Relaxed structures from a DFT study of these cases:
- the etch step (*Ge)(*GeCl)(*Si)SiCl + Cl2(g) → (*Ge)(*GeCl)SiCl2 + *SiCl (Cl2 breaking the Si-Si back bond) on Si0.5Ge0.5(100)-(2×1), with one Cl on each dimer atom
- the etch step Cl2(g) → Cl (held as an anion, near the surface but with no covalent bond to it) + Cl (on the site's own Si and its neighbour Ge), with the surface's Si-Ge parted (the first reaction of Cl2 near the Si-Si back bond of (*Ge)(*GeCl)(*Si)SiCl) on Si0.5Ge0.5(100)-(2×1), with one Cl on each dimer atom

They can include metastable forms and reference structures, such as a clean host or a free molecule. Learned potentials proposed many of the starting structures, and made any amorphous part.

A slab (Cl10Ge28H16Si28), relaxed in r2SCAN+rVV10 with the first 32 atoms held:
82
Lattice="11.0667 0 0 0 11.0667 0 0 0 27.5" pbc="T T F"
H 3.596 0.844 6.008
H 9.13 0.837 6.005
H 4.705 1.918 6.013
H 10.255 1.961 6.027
H 0.814 3.578 6.035
H 6.37 3.603 6.013
H 1.926 4.693 6.019
H 7.489 4.716 6.039
H 9.122 6.337 6.039
H 3.593 6.367 6
H 4.722 7.495 6.027
H 10.248 7.492 6.04
H 0.82 9.111 6.042
H 6.348 9.117 6.04
H 1.931 10.231 6.012
H 7.464 10.232 6.009
Ge 2.767 0 6.954
Ge 8.3 0 6.954
Si 0 2.767 6.954
Ge 5.533 2.767 6.954
Ge 2.767 5.533 6.954
Si 8.3 5.533 6.954
Si 0 8.3 6.954
Si 5.533 8.3 6.954
Si 1.383 1.383 8.337
Ge 6.917 1.383 8.337
Si 4.15 4.15 8.337
Ge 9.683 4.15 8.337
Si 1.383 6.917 8.337
Si 6.917 6.917 8.337
Ge 4.15 9.683 8.337
Ge 9.683 9.683 8.337
Si 2.725 2.805 9.669
Si 0.048 5.513 9.697
Ge 5.537 5.532 9.717
Ge 2.753 8.28 9.736
Si 8.258 8.302 9.682
Si 5.546 11.049 9.71
Ge 0.001 0.044 9.756
Ge 8.331 2.743 9.78
Ge 4.115 1.383 10.988
Ge 9.661 6.899 10.985
Si 1.365 4.126 11.121
Si 6.937 4.163 11.062
Si 1.399 9.702 11.057
Si 9.715 1.4 11.216
Ge 4.164 6.92 11.208
Ge 6.904 9.666 11.156
Ge 5.538 2.774 12.372
Si 8.282 5.542 12.371
Ge 11.054 8.322 12.364
Si 2.767 11.056 12.373
Si 0.035 2.765 12.567
Ge 2.73 5.489 12.591
Si 5.537 8.306 12.626
Ge 8.338 11.061 12.615
Si 1.436 1.296 13.826
Si 6.972 6.848 13.842
Si 4.1 9.766 13.84
Ge 6.832 1.413 13.932
Ge 4.217 4.095 13.938
Ge 9.653 4.23 13.86
Ge 1.295 6.963 13.915
Si 9.773 9.627 13.895
Si 5.013 0.434 15.127
Ge 3.271 2.177 15.12
Ge 7.755 3.333 15.129
Si 6.031 5.106 15.123
Si 10.551 6.035 15.146
Ge 8.815 7.778 15.089
Ge 2.247 8.878 15.092
Si 0.481 10.607 15.078
Cl 11.049 0.067 16.993
Cl 5.542 5.68 17.022
Cl 5.503 10.944 17.03
Cl 2.717 2.677 17.147
Cl 11.021 5.537 17.072
Cl 8.27 8.312 17.112
Cl 2.746 8.394 17.139
Cl 8.323 2.859 17.173
Cl 5.967 2.773 19.175
Cl 4.424 2.644 20.443

A slab (Cl10Ge28H16Si28), relaxed in r2SCAN+rVV10 with the first 32 atoms held:
82
Lattice="11.0667 0 0 0 11.0667 0 0 0 27.5" pbc="T T F"
H 3.596 0.844 6.008
H 9.13 0.837 6.005
H 4.705 1.918 6.013
H 10.255 1.961 6.027
H 0.814 3.578 6.035
H 6.37 3.603 6.013
H 1.926 4.693 6.019
H 7.489 4.716 6.039
H 9.122 6.337 6.039
H 3.593 6.367 6
H 4.722 7.495 6.027
H 10.248 7.492 6.04
H 0.82 9.111 6.042
H 6.348 9.117 6.04
H 1.931 10.231 6.012
H 7.464 10.232 6.009
Ge 2.767 0 6.954
Ge 8.3 0 6.954
Si 0 2.767 6.954
Ge 5.533 2.767 6.954
Ge 2.767 5.533 6.954
Si 8.3 5.533 6.954
Si 0 8.3 6.954
Si 5.533 8.3 6.954
Si 1.383 1.383 8.337
Ge 6.917 1.383 8.337
Si 4.15 4.15 8.337
Ge 9.683 4.15 8.337
Si 1.383 6.917 8.337
Si 6.917 6.917 8.337
Ge 4.15 9.683 8.337
Ge 9.683 9.683 8.337
Si 2.725 2.805 9.668
Si 0.047 5.514 9.698
Ge 5.537 5.533 9.717
Ge 2.753 8.281 9.735
Si 8.259 8.301 9.682
Si 5.546 11.048 9.71
Ge 0.002 0.044 9.757
Ge 8.331 2.743 9.78
Ge 4.114 1.383 10.987
Ge 9.66 6.897 10.987
Si 1.366 4.126 11.12
Si 6.938 4.164 11.061
Si 1.4 9.701 11.059
Si 9.714 1.4 11.215
Ge 4.163 6.923 11.208
Ge 6.904 9.664 11.156
Ge 5.537 2.775 12.367
Si 8.28 5.541 12.376
Ge 11.054 8.321 12.365
Si 2.769 11.056 12.375
Si 0.034 2.766 12.565
Ge 2.729 5.492 12.589
Si 5.537 8.306 12.629
Ge 8.338 11.059 12.611
Si 1.434 1.297 13.823
Si 6.97 6.847 13.848
Si 4.103 9.767 13.847
Ge 6.832 1.414 13.923
Ge 4.218 4.099 13.932
Ge 9.653 4.228 13.863
Ge 1.294 6.962 13.918
Si 9.772 9.627 13.894
Si 5.014 0.446 15.127
Ge 3.269 2.182 15.11
Ge 7.761 3.322 15.13
Si 6.039 5.093 15.122
Si 10.548 6.036 15.148
Ge 8.813 7.781 15.091
Ge 2.246 8.879 15.09
Si 0.479 10.608 15.077
Cl 11.051 0.069 16.993
Cl 5.565 5.621 17.042
Cl 5.501 11.005 17.046
Cl 2.718 2.687 17.139
Cl 11.01 5.54 17.077
Cl 8.264 8.323 17.111
Cl 2.748 8.4 17.14
Cl 8.271 2.84 17.175
Cl 5.445 8.354 19.546
Cl 6.836 9.636 20.166

A slab (Cl10Ge28H16Si28), relaxed in r2SCAN+rVV10 with the first 32 atoms held:
82
Lattice="11.0667 0 0 0 11.0667 0 0 0 27.5" pbc="T T F"
H 3.596 0.844 6.008
H 9.13 0.837 6.005
H 4.705 1.918 6.013
H 10.255 1.961 6.027
H 0.814 3.578 6.035
H 6.37 3.603 6.013
H 1.926 4.693 6.019
H 7.489 4.716 6.039
H 9.122 6.337 6.039
H 3.593 6.367 6
H 4.722 7.495 6.027
H 10.248 7.492 6.04
H 0.82 9.111 6.042
H 6.348 9.117 6.04
H 1.931 10.231 6.012
H 7.464 10.232 6.009
Ge 2.767 0 6.954
Ge 8.3 0 6.954
Si 0 2.767 6.954
Ge 5.533 2.767 6.954
Ge 2.767 5.533 6.954
Si 8.3 5.533 6.954
Si 0 8.3 6.954
Si 5.533 8.3 6.954
Si 1.383 1.383 8.337
Ge 6.917 1.383 8.337
Si 4.15 4.15 8.337
Ge 9.683 4.15 8.337
Si 1.383 6.917 8.337
Si 6.917 6.917 8.337
Ge 4.15 9.683 8.337
Ge 9.683 9.683 8.337
Si 2.725 2.804 9.668
Si 0.047 5.514 9.697
Ge 5.536 5.533 9.717
Ge 2.753 8.281 9.736
Si 8.258 8.301 9.682
Si 5.546 11.047 9.71
Ge 0.002 0.044 9.757
Ge 8.331 2.743 9.779
Ge 4.114 1.381 10.987
Ge 9.66 6.897 10.987
Si 1.366 4.126 11.12
Si 6.937 4.164 11.06
Si 1.399 9.701 11.06
Si 9.715 1.4 11.215
Ge 4.164 6.924 11.209
Ge 6.904 9.664 11.157
Ge 5.537 2.774 12.364
Si 8.28 5.541 12.374
Ge 11.052 8.322 12.367
Si 2.768 11.054 12.377
Si 0.034 2.767 12.564
Ge 2.729 5.493 12.588
Si 5.538 8.306 12.631
Ge 8.338 11.059 12.612
Si 1.433 1.298 13.823
Si 6.971 6.845 13.848
Ge 6.835 1.417 13.921
Ge 4.219 4.099 13.928
Ge 9.655 4.229 13.86
Ge 1.295 6.964 13.917
Si 9.77 9.627 13.898
Si 4.107 9.769 13.85
Si 5.015 0.454 15.123
Ge 3.268 2.186 15.108
Ge 7.763 3.325 15.128
Si 6.039 5.091 15.12
Si 10.55 6.035 15.148
Ge 8.812 7.778 15.095
Ge 2.245 8.883 15.09
Si 0.477 10.612 15.078
Cl 11.049 0.068 16.995
Cl 5.555 5.619 17.035
Cl 5.494 11.011 17.043
Cl 2.718 2.687 17.137
Cl 11.022 5.526 17.07
Cl 8.249 8.308 17.115
Cl 8.273 2.841 17.172
Cl 2.705 8.385 17.154
Cl 5.094 8.325 19.293
Cl 6.587 8.019 20.581

A slab (Cl10Ge28H16Si28), relaxed in r2SCAN+rVV10 with the first 32 atoms held:
82
Lattice="11.0667 0 0 0 11.0667 0 0 0 27.5" pbc="T T F"
H 3.596 0.844 6.008
H 9.13 0.837 6.005
H 4.705 1.918 6.013
H 10.255 1.961 6.027
H 0.814 3.578 6.035
H 6.37 3.603 6.013
H 1.926 4.693 6.019
H 7.489 4.716 6.039
H 9.122 6.337 6.039
H 3.593 6.367 6
H 4.722 7.495 6.027
H 10.248 7.492 6.04
H 0.82 9.111 6.042
H 6.348 9.117 6.04
H 1.931 10.231 6.012
H 7.464 10.232 6.009
Ge 2.767 0 6.954
Ge 8.3 0 6.954
Si 0 2.767 6.954
Ge 5.533 2.767 6.954
Ge 2.767 5.533 6.954
Si 8.3 5.533 6.954
Si 0 8.3 6.954
Si 5.533 8.3 6.954
Si 1.383 1.383 8.337
Ge 6.917 1.383 8.337
Si 4.15 4.15 8.337
Ge 9.683 4.15 8.337
Si 1.383 6.917 8.337
Si 6.917 6.917 8.337
Ge 4.15 9.683 8.337
Ge 9.683 9.683 8.337
Si 2.725 2.805 9.668
Si 0.048 5.513 9.697
Ge 5.537 5.532 9.717
Ge 2.753 8.279 9.736
Si 8.259 8.302 9.682
Si 5.546 11.049 9.71
Ge 0.001 0.044 9.756
Ge 8.331 2.743 9.781
Ge 4.114 1.384 10.987
Ge 9.661 6.897 10.985
Si 1.366 4.125 11.121
Si 6.936 4.163 11.063
Si 1.399 9.701 11.057
Si 9.715 1.4 11.217
Ge 4.164 6.921 11.209
Ge 6.905 9.666 11.156
Ge 5.536 2.774 12.371
Si 8.283 5.54 12.373
Ge 11.054 8.321 12.364
Si 2.768 11.055 12.371
Si 0.035 2.766 12.567
Ge 2.729 5.49 12.591
Si 5.538 8.307 12.627
Ge 8.337 11.062 12.614
Si 1.436 1.295 13.823
Si 6.972 6.848 13.842
Si 4.101 9.767 13.84
Ge 6.834 1.418 13.93
Ge 4.221 4.1 13.939
Ge 9.652 4.228 13.863
Ge 1.295 6.964 13.917
Si 9.773 9.628 13.893
Si 5.022 0.432 15.127
Ge 3.276 2.174 15.11
Ge 7.759 3.329 15.139
Si 6.039 5.104 15.124
Si 10.551 6.034 15.146
Ge 8.816 7.778 15.088
Ge 2.248 8.878 15.092
Si 0.481 10.606 15.077
Cl 11.044 0.067 16.99
Cl 5.552 5.676 17.025
Cl 5.516 10.937 17.028
Cl 2.663 2.68 17.134
Cl 11.015 5.538 17.074
Cl 8.272 8.312 17.111
Cl 2.749 8.395 17.139
Cl 8.273 2.85 17.18
Cl 4.989 2.77 19.159
Cl 6.523 2.843 20.444

A slab (Cl10Ge28H16Si28), relaxed in r2SCAN+rVV10 with the first 32 atoms held:
82
Lattice="11.0667 0 0 0 11.0667 0 0 0 27.5" pbc="T T F"
H 3.596 0.844 6.008
H 9.13 0.837 6.005
H 4.705 1.918 6.013
H 10.255 1.961 6.027
H 0.814 3.578 6.035
H 6.37 3.603 6.013
H 1.926 4.693 6.019
H 7.489 4.716 6.039
H 9.122 6.337 6.039
H 3.593 6.367 6
H 4.722 7.495 6.027
H 10.248 7.492 6.04
H 0.82 9.111 6.042
H 6.348 9.117 6.04
H 1.931 10.231 6.012
H 7.464 10.232 6.009
Ge 2.767 0 6.954
Ge 8.3 0 6.954
Si 0 2.767 6.954
Ge 5.533 2.767 6.954
Ge 2.767 5.533 6.954
Si 8.3 5.533 6.954
Si 0 8.3 6.954
Si 5.533 8.3 6.954
Si 1.383 1.383 8.337
Ge 6.917 1.383 8.337
Si 4.15 4.15 8.337
Ge 9.683 4.15 8.337
Si 1.383 6.917 8.337
Si 6.917 6.917 8.337
Ge 4.15 9.683 8.337
Ge 9.683 9.683 8.337
Si 2.725 2.805 9.668
Si 0.048 5.513 9.697
Ge 5.536 5.532 9.717
Ge 2.753 8.28 9.735
Si 8.258 8.302 9.681
Si 5.546 11.049 9.71
Ge 0.001 0.044 9.756
Ge 8.33 2.743 9.78
Ge 4.114 1.383 10.988
Ge 9.661 6.898 10.984
Si 1.366 4.126 11.121
Si 6.936 4.163 11.063
Si 1.399 9.701 11.057
Si 9.715 1.401 11.216
Ge 4.163 6.921 11.209
Ge 6.904 9.666 11.155
Ge 5.535 2.775 12.372
Si 8.284 5.541 12.371
Ge 11.053 8.322 12.364
Si 2.768 11.055 12.372
Si 0.034 2.767 12.566
Ge 2.727 5.491 12.592
Si 5.538 8.307 12.627
Ge 8.337 11.062 12.613
Si 1.434 1.295 13.822
Si 6.974 6.849 13.839
Si 4.101 9.766 13.842
Ge 6.835 1.418 13.93
Ge 4.219 4.102 13.94
Ge 9.652 4.229 13.862
Ge 1.294 6.966 13.917
Si 9.771 9.628 13.893
Si 5.021 0.435 15.126
Ge 3.275 2.174 15.109
Ge 7.76 3.33 15.138
Si 6.041 5.106 15.121
Si 10.55 6.035 15.146
Ge 8.815 7.78 15.091
Ge 2.246 8.88 15.092
Si 0.478 10.608 15.078
Cl 11.041 0.064 16.992
Cl 5.555 5.691 17.017
Cl 5.508 10.959 17.034
Cl 2.663 2.659 17.14
Cl 11.015 5.537 17.074
Cl 8.272 8.316 17.115
Cl 2.744 8.401 17.141
Cl 8.284 2.849 17.175
Cl 4.999 2.832 19.167
Cl 6.534 3.124 20.416

A slab (Cl10Ge28H16Si28), relaxed in r2SCAN+rVV10 with the first 32 atoms held:
82
Lattice="11.0667 0 0 0 11.0667 0 0 0 27.5" pbc="T T F"
H 3.596 0.844 6.008
H 9.13 0.837 6.005
H 4.705 1.918 6.013
H 10.255 1.961 6.027
H 0.814 3.578 6.035
H 6.37 3.603 6.013
H 1.926 4.693 6.019
H 7.489 4.716 6.039
H 9.122 6.337 6.039
H 3.593 6.367 6
H 4.722 7.495 6.027
H 10.248 7.492 6.04
H 0.82 9.111 6.042
H 6.348 9.117 6.04
H 1.931 10.231 6.012
H 7.464 10.232 6.009
Ge 2.767 0 6.954
Ge 8.3 0 6.954
Si 0 2.767 6.954
Ge 5.533 2.767 6.954
Ge 2.767 5.533 6.954
Si 8.3 5.533 6.954
Si 0 8.3 6.954
Si 5.533 8.3 6.954
Si 1.383 1.383 8.337
Ge 6.917 1.383 8.337
Si 4.15 4.15 8.337
Ge 9.683 4.15 8.337
Si 1.383 6.917 8.337
Si 6.917 6.917 8.337
Ge 4.15 9.683 8.337
Ge 9.683 9.683 8.337
Si 5.523 0.037 9.68
Si 2.727 2.813 9.674
Si 0.048 5.509 9.745
Ge 5.537 5.518 9.723
Ge 2.766 8.253 9.734
Si 8.277 8.28 9.652
Ge 11.062 0.044 9.751
Ge 8.321 2.752 9.793
Ge 4.108 1.415 11.021
Ge 9.594 6.865 11.044
Si 1.388 9.671 11.019
Ge 6.951 9.734 10.997
Si 6.896 4.137 11.103
Si 9.723 1.418 11.214
Si 1.43 4.133 11.178
Ge 4.185 6.899 11.228
Ge 0.013 8.265 12.341
Si 2.716 11.056 12.324
Si 5.572 8.462 12.42
Ge 5.558 2.74 12.482
Si 8.146 5.532 12.481
Ge 8.374 10.996 12.546
Si 0.033 2.787 12.574
Ge 2.866 5.423 12.734
Si 4.075 9.753 13.718
Si 1.399 1.26 13.802
Si 6.94 7.172 13.794
Si 9.838 9.617 13.849
Ge 6.839 1.223 13.908
Ge 9.611 4.223 13.878
Ge 1.288 6.884 13.906
Ge 4.369 3.993 14.236
Ge 2.277 8.803 14.991
Si 4.973 0.303 15.13
Ge 3.201 2.055 15.14
Cl 5.297 6.949 15.103
Ge 8.854 7.849 15.092
Si 0.544 10.533 15.07
Ge 8.02 2.909 15.171
Si 10.511 6.032 15.173
Si 6.14 4.056 16.096
Cl 9.061 2.105 16.887
Cl 5.49 10.542 16.926
Cl 2.203 2.606 16.992
Cl 2.779 8.257 17.03
Cl 10.933 5.579 17.119
Cl 8.39 8.557 17.077
Cl 0.226 10.769 17.074
Cl 6.985 5.529 17.257
Cl 5.448 2.767 17.533
